Relaxed surfaces of LiAu7 (I4/mmm)

Miller indices refer to the conventional cell with roughly a = 4.0 Å, c = 16.4 Å. A slab's termination, or an adsorbate's site, needn't be the most stable one. Unless it was free, the lattice is the bulk crystal's, which may come from another functional.

A (114) slab (28 Au and 4 Li atoms), relaxed in r2SCAN:
32
Lattice="5.6763 0 0 2.8381 10.1672 0 0 0 21.3735" pbc="T T F"
Li 5.671 0.086 6.99
Au 1.418 2.649 7.15
Au 4.25 2.645 7.149
Au 5.674 5.152 7.086
Au 2.828 0.027 7.152
Au 2.833 5.235 7.174
Au 4.285 7.724 7.159
Au 7.059 7.727 7.158
Au 1.401 0.943 9.424
Au 4.267 0.941 9.426
Li 5.674 8.605 9.437
Au 5.676 3.588 9.549
Au 2.835 8.61 9.461
Au 2.838 3.527 9.55
Au 4.248 6.129 9.614
Au 7.104 6.128 9.613
Au 5.677 1.826 11.825
Au 2.838 1.886 11.823
Au 4.267 9.452 11.759
Au 7.087 9.452 11.76
Au 1.409 4.472 11.948
Au 4.276 4.47 11.949
Li 2.84 6.976 11.937
Au 5.679 6.971 11.912
Au 2.843 0.179 14.2
Au 1.426 2.768 14.224
Au 4.259 2.765 14.224
Au 2.848 5.387 14.222
Au 4.23 7.857 14.214
Au 7.132 7.854 14.216
Au 5.679 0.261 14.287
Li 5.682 5.327 14.384

A (114) slab with H added as an adsorbate (56 Au, 1 H and 8 Li atoms), relaxed in r2SCAN with the first 32 atoms held:
65
Lattice="2.8381 10.1672 0 -11.3526 0 0 0 0 21.3735" pbc="T T F"
Li -5.682 0.086 5.74
Li -0.006 0.086 5.74
Au -5.679 5.152 5.836
Au -0.002 5.152 5.836
Au -8.524 0.027 5.902
Au -2.848 0.027 5.902
Au -9.935 2.649 5.9
Au -7.102 2.645 5.899
Au -4.259 2.649 5.9
Au -1.426 2.645 5.899
Au -8.52 5.235 5.924
Au -2.843 5.235 5.924
Au -7.068 7.724 5.909
Au -4.294 7.727 5.908
Au -1.392 7.724 5.909
Au 1.383 7.727 5.908
Au -9.952 0.943 8.174
Au -7.085 0.941 8.176
Au -4.276 0.943 8.174
Au -1.409 0.941 8.176
Au -8.517 8.61 8.211
Li -5.678 8.605 8.187
Au -2.841 8.61 8.211
Li -0.002 8.605 8.187
Au -8.515 3.527 8.3
Au -2.838 3.527 8.3
Au -5.677 3.588 8.299
Au 0 3.588 8.299
Au -7.105 6.129 8.364
Au -4.249 6.128 8.363
Au -1.429 6.129 8.364
Au 1.427 6.128 8.363
Au -7.091 9.439 10.503
Au -4.275 9.443 10.499
Au -1.42 9.432 10.499
Au 1.394 9.436 10.499
Au -5.689 1.811 10.554
Au -0.01 1.821 10.566
Au -8.553 1.906 10.607
Au -2.822 1.901 10.606
Au -9.963 4.456 10.701
Au -7.087 4.459 10.697
Au -4.287 4.463 10.695
Au -1.414 4.454 10.701
Au -0.009 6.95 10.662
Li -8.524 6.962 10.685
Au -5.684 6.961 10.659
Li -2.848 6.963 10.678
Au -2.858 0.148 12.922
Au -8.53 0.16 12.928
Au -5.695 0.236 13.028
Au -0.017 0.187 12.973
Au -7.103 2.744 12.972
Au -4.291 2.739 12.96
Au -8.502 5.372 12.969
Au -2.872 5.393 12.96
Au -7.129 7.819 12.965
Au -1.464 7.839 12.958
Au 1.432 7.809 12.964
Au -4.24 7.851 12.961
Au -9.907 2.742 13.066
Au -1.498 2.743 13.065
Li -0.014 5.285 13.142
Li -5.69 5.3 13.154
H -0.032 3.241 13.96

A (114) slab with H added as an adsorbate (56 Au, 1 H and 8 Li atoms), relaxed in r2SCAN with the first 32 atoms held:
65
Lattice="2.8381 10.1672 0 -11.3526 0 0 0 0 21.3735" pbc="T T F"
Li -5.682 0.086 5.74
Li -0.006 0.086 5.74
Au -5.679 5.152 5.836
Au -0.002 5.152 5.836
Au -8.524 0.027 5.902
Au -2.848 0.027 5.902
Au -9.935 2.649 5.9
Au -7.102 2.645 5.899
Au -4.259 2.649 5.9
Au -1.426 2.645 5.899
Au -8.52 5.235 5.924
Au -2.843 5.235 5.924
Au -7.068 7.724 5.909
Au -4.294 7.727 5.908
Au -1.392 7.724 5.909
Au 1.383 7.727 5.908
Au -9.952 0.943 8.174
Au -7.085 0.941 8.176
Au -4.276 0.943 8.174
Au -1.409 0.941 8.176
Au -8.517 8.61 8.211
Li -5.678 8.605 8.187
Au -2.841 8.61 8.211
Li -0.002 8.605 8.187
Au -8.515 3.527 8.3
Au -2.838 3.527 8.3
Au -5.677 3.588 8.299
Au 0 3.588 8.299
Au -7.105 6.129 8.364
Au -4.249 6.128 8.363
Au -1.429 6.129 8.364
Au 1.427 6.128 8.363
Au -7.092 9.426 10.505
Au -4.271 9.445 10.498
Au -1.418 9.436 10.499
Au 1.408 9.435 10.502
Au -5.659 1.834 10.595
Au -0.02 1.83 10.592
Au -8.519 1.866 10.555
Au -2.84 1.894 10.582
Au -7.083 4.449 10.696
Au -9.959 4.456 10.699
Au -4.266 4.467 10.713
Au -1.417 4.468 10.72
Li -8.519 6.949 10.687
Au -5.676 6.95 10.661
Li -2.843 6.958 10.686
Au -0.007 6.955 10.661
Au -8.52 0.136 12.939
Au -2.841 0.101 12.907
Au -4.23 7.832 12.948
Au -5.688 0.228 13.028
Au 0.005 0.212 13.017
Au -9.921 2.727 12.965
Au -7.111 2.731 12.973
Au -4.296 2.695 13.044
Au -1.379 2.688 13.047
Au -8.51 5.342 12.982
Au -7.131 7.815 12.958
Au -1.457 7.82 12.955
Au 1.453 7.802 12.961
Li -5.695 5.299 13.141
Li 0.012 5.299 13.142
Au -2.845 5.407 13.078
H -2.824 3.65 13.768

A (114) slab with H added as an adsorbate (56 Au, 1 H and 8 Li atoms), relaxed in r2SCAN with the first 32 atoms held:
65
Lattice="2.8381 10.1672 0 -11.3526 0 0 0 0 21.3735" pbc="T T F"
Li -5.682 0.086 5.74
Li -0.006 0.086 5.74
Au -5.679 5.152 5.836
Au -0.002 5.152 5.836
Au -8.524 0.027 5.902
Au -2.848 0.027 5.902
Au -9.935 2.649 5.9
Au -7.102 2.645 5.899
Au -4.259 2.649 5.9
Au -1.426 2.645 5.899
Au -8.52 5.235 5.924
Au -2.843 5.235 5.924
Au -7.068 7.724 5.909
Au -4.294 7.727 5.908
Au -1.392 7.724 5.909
Au 1.383 7.727 5.908
Au -9.952 0.943 8.174
Au -7.085 0.941 8.176
Au -4.276 0.943 8.174
Au -1.409 0.941 8.176
Au -8.517 8.61 8.211
Li -5.678 8.605 8.187
Au -2.841 8.61 8.211
Li -0.002 8.605 8.187
Au -8.515 3.527 8.3
Au -2.838 3.527 8.3
Au -5.677 3.588 8.299
Au 0 3.588 8.299
Au -7.105 6.129 8.364
Au -4.249 6.128 8.363
Au -1.429 6.129 8.364
Au 1.427 6.128 8.363
Au -7.095 9.43 10.504
Au -4.272 9.428 10.506
Au -1.422 9.423 10.507
Au 1.399 9.436 10.5
Au -5.693 1.82 10.565
Au -0.007 1.82 10.569
Au -8.527 1.874 10.568
Au -2.85 1.868 10.564
Li -8.525 6.952 10.648
Au -4.308 4.443 10.695
Au -1.394 4.442 10.698
Au -9.931 4.491 10.748
Au -5.683 6.949 10.662
Li -2.848 6.943 10.677
Au -0.007 6.945 10.663
Au -7.132 4.504 10.773
Au -8.521 0.112 12.942
Au -2.862 0.148 12.939
Au -7.142 7.815 12.925
Au 1.437 7.838 12.925
Au -5.681 0.189 13.026
Au -0.023 0.202 13.029
Au -7.107 2.65 12.985
Au -9.954 2.654 12.986
Au -4.272 2.718 12.964
Au -1.44 2.718 12.974
Au -2.843 5.332 12.964
Au -4.234 7.793 12.959
Au -1.459 7.8 12.956
Au -8.534 5.238 13.094
Li -5.698 5.257 13.169
Li 0.006 5.26 13.196
H -8.664 5.611 14.642

A (114) slab with O added as an adsorbate (56 Au, 8 Li and 1 O atoms), relaxed in r2SCAN with the first 32 atoms held:
65
Lattice="2.8381 10.1672 0 -11.3526 0 0 0 0 21.3735" pbc="T T F"
Li -5.682 0.086 5.74
Li -0.006 0.086 5.74
Au -5.679 5.152 5.836
Au -0.002 5.152 5.836
Au -8.524 0.027 5.902
Au -2.848 0.027 5.902
Au -9.935 2.649 5.9
Au -7.102 2.645 5.899
Au -4.259 2.649 5.9
Au -1.426 2.645 5.899
Au -8.52 5.235 5.924
Au -2.843 5.235 5.924
Au -7.068 7.724 5.909
Au -4.294 7.727 5.908
Au -1.392 7.724 5.909
Au 1.383 7.727 5.908
Au -9.952 0.943 8.174
Au -7.085 0.941 8.176
Au -4.276 0.943 8.174
Au -1.409 0.941 8.176
Au -8.517 8.61 8.211
Li -5.678 8.605 8.187
Au -2.841 8.61 8.211
Li -0.002 8.605 8.187
Au -8.515 3.527 8.3
Au -2.838 3.527 8.3
Au -5.677 3.588 8.299
Au 0 3.588 8.299
Au -7.105 6.129 8.364
Au -4.249 6.128 8.363
Au -1.429 6.129 8.364
Au 1.427 6.128 8.363
Au -5.715 1.839 10.545
Au -2.873 1.889 10.547
Au -7.108 9.446 10.511
Au -4.294 9.448 10.492
Au 1.381 9.447 10.494
Au -0.02 1.827 10.566
Au -8.546 1.887 10.572
Au -5.702 6.965 10.647
Au -1.457 9.418 10.564
Au -9.98 4.488 10.707
Au -7.121 4.468 10.692
Au -4.286 4.495 10.734
Au -1.409 4.473 10.707
Li -8.527 6.971 10.682
Li -2.849 6.951 10.702
Au -0.011 6.974 10.667
Au -8.551 0.201 12.949
Au -2.845 0.207 12.931
Au -1.449 2.681 12.936
Au -4.278 7.888 12.908
Au 1.49 7.87 12.917
Au 0 0.246 13.034
Au -5.717 0.283 13.005
Au -4.331 2.733 12.963
Au -9.973 2.789 12.974
Au -7.16 2.764 12.982
Au -2.954 5.221 13.003
Au -8.545 5.377 12.987
Au -7.116 7.83 12.969
Au -1.453 7.977 13.012
Li -5.722 5.296 13.129
Li 0.005 5.321 13.662
O -1.505 6.201 14.101

A (114) slab with O added as an adsorbate (56 Au, 8 Li and 1 O atoms), relaxed in r2SCAN with the first 32 atoms held:
65
Lattice="2.8381 10.1672 0 -11.3526 0 0 0 0 21.3735" pbc="T T F"
Li -5.682 0.086 5.74
Li -0.006 0.086 5.74
Au -5.679 5.152 5.836
Au -0.002 5.152 5.836
Au -8.524 0.027 5.902
Au -2.848 0.027 5.902
Au -9.935 2.649 5.9
Au -7.102 2.645 5.899
Au -4.259 2.649 5.9
Au -1.426 2.645 5.899
Au -8.52 5.235 5.924
Au -2.843 5.235 5.924
Au -7.068 7.724 5.909
Au -4.294 7.727 5.908
Au -1.392 7.724 5.909
Au 1.383 7.727 5.908
Au -9.952 0.943 8.174
Au -7.085 0.941 8.176
Au -4.276 0.943 8.174
Au -1.409 0.941 8.176
Au -8.517 8.61 8.211
Li -5.678 8.605 8.187
Au -2.841 8.61 8.211
Li -0.002 8.605 8.187
Au -8.515 3.527 8.3
Au -2.838 3.527 8.3
Au -5.677 3.588 8.299
Au 0 3.588 8.299
Au -7.105 6.129 8.364
Au -4.249 6.128 8.363
Au -1.429 6.129 8.364
Au 1.427 6.128 8.363
Au -7.092 9.435 10.497
Au -1.407 9.45 10.479
Au 1.398 9.416 10.483
Au -4.267 9.465 10.486
Au -5.66 1.837 10.554
Au -0.012 1.836 10.594
Au -8.51 1.878 10.554
Au -2.813 1.925 10.6
Au -5.7 6.963 10.635
Au -9.979 4.445 10.718
Au -7.072 4.448 10.68
Au -1.424 4.447 10.721
Li -8.535 6.944 10.675
Au -0.034 6.928 10.677
Li -2.848 6.957 10.693
Au -4.242 4.51 10.777
Au -8.516 0.135 12.942
Au -2.798 0.148 12.899
Au -7.156 7.799 12.943
Au -4.27 7.859 12.895
Au -1.444 7.971 12.945
Au -5.709 0.247 13.038
Au 0.025 0.161 12.98
Au -9.853 2.672 12.956
Au -4.282 2.683 12.959
Au -7.065 2.772 12.982
Au -8.485 5.33 12.964
Au 1.427 7.761 12.953
Au -2.862 5.57 13.093
Au -1.396 2.542 13.189
Li -5.634 5.316 13.153
Li 0.106 5.309 13.593
O -1.385 4.425 14.016

A (114) slab (56 Au and 8 Li atoms), relaxed in r2SCAN with the first 32 atoms held:
64
Lattice="2.8381 10.1672 0 -11.3526 0 0 0 0 21.3735" pbc="T T F"
Li -5.682 0.086 5.74
Li -0.006 0.086 5.74
Au -5.679 5.152 5.836
Au -0.002 5.152 5.836
Au -8.524 0.027 5.902
Au -2.848 0.027 5.902
Au -9.935 2.649 5.9
Au -7.102 2.645 5.899
Au -4.259 2.649 5.9
Au -1.426 2.645 5.899
Au -8.52 5.235 5.924
Au -2.843 5.235 5.924
Au -7.068 7.724 5.909
Au -4.294 7.727 5.908
Au -1.392 7.724 5.909
Au 1.383 7.727 5.908
Au -9.952 0.943 8.174
Au -7.085 0.941 8.176
Au -4.276 0.943 8.174
Au -1.409 0.941 8.176
Au -8.517 8.61 8.211
Li -5.678 8.605 8.187
Au -2.841 8.61 8.211
Li -0.002 8.605 8.187
Au -8.515 3.527 8.3
Au -2.838 3.527 8.3
Au -5.677 3.588 8.299
Au 0 3.588 8.299
Au -7.105 6.129 8.364
Au -4.249 6.128 8.363
Au -1.429 6.129 8.364
Au 1.427 6.128 8.363
Au -7.097 9.434 10.509
Au -4.273 9.438 10.508
Au -1.42 9.432 10.51
Au 1.403 9.437 10.508
Au -5.686 1.82 10.571
Au -0.01 1.821 10.571
Au -8.526 1.876 10.569
Au -2.849 1.875 10.569
Au -9.961 4.463 10.699
Au -7.091 4.459 10.701
Au -4.284 4.463 10.699
Au -1.415 4.459 10.701
Li -8.523 6.958 10.686
Au -5.685 6.96 10.661
Li -2.848 6.958 10.686
Au -0.009 6.958 10.662
Au -8.529 0.154 12.935
Au -2.854 0.153 12.934
Au -5.69 0.239 13.025
Au -0.014 0.239 13.023
Au -9.947 2.746 12.971
Au -7.114 2.744 12.975
Au -4.269 2.747 12.97
Au -1.437 2.745 12.976
Au -8.525 5.364 12.981
Au -2.847 5.364 12.982
Au -7.141 7.83 12.96
Au -4.236 7.829 12.961
Au -1.462 7.828 12.962
Au 1.438 7.829 12.962
Li -5.688 5.306 13.148
Li -0.011 5.306 13.134
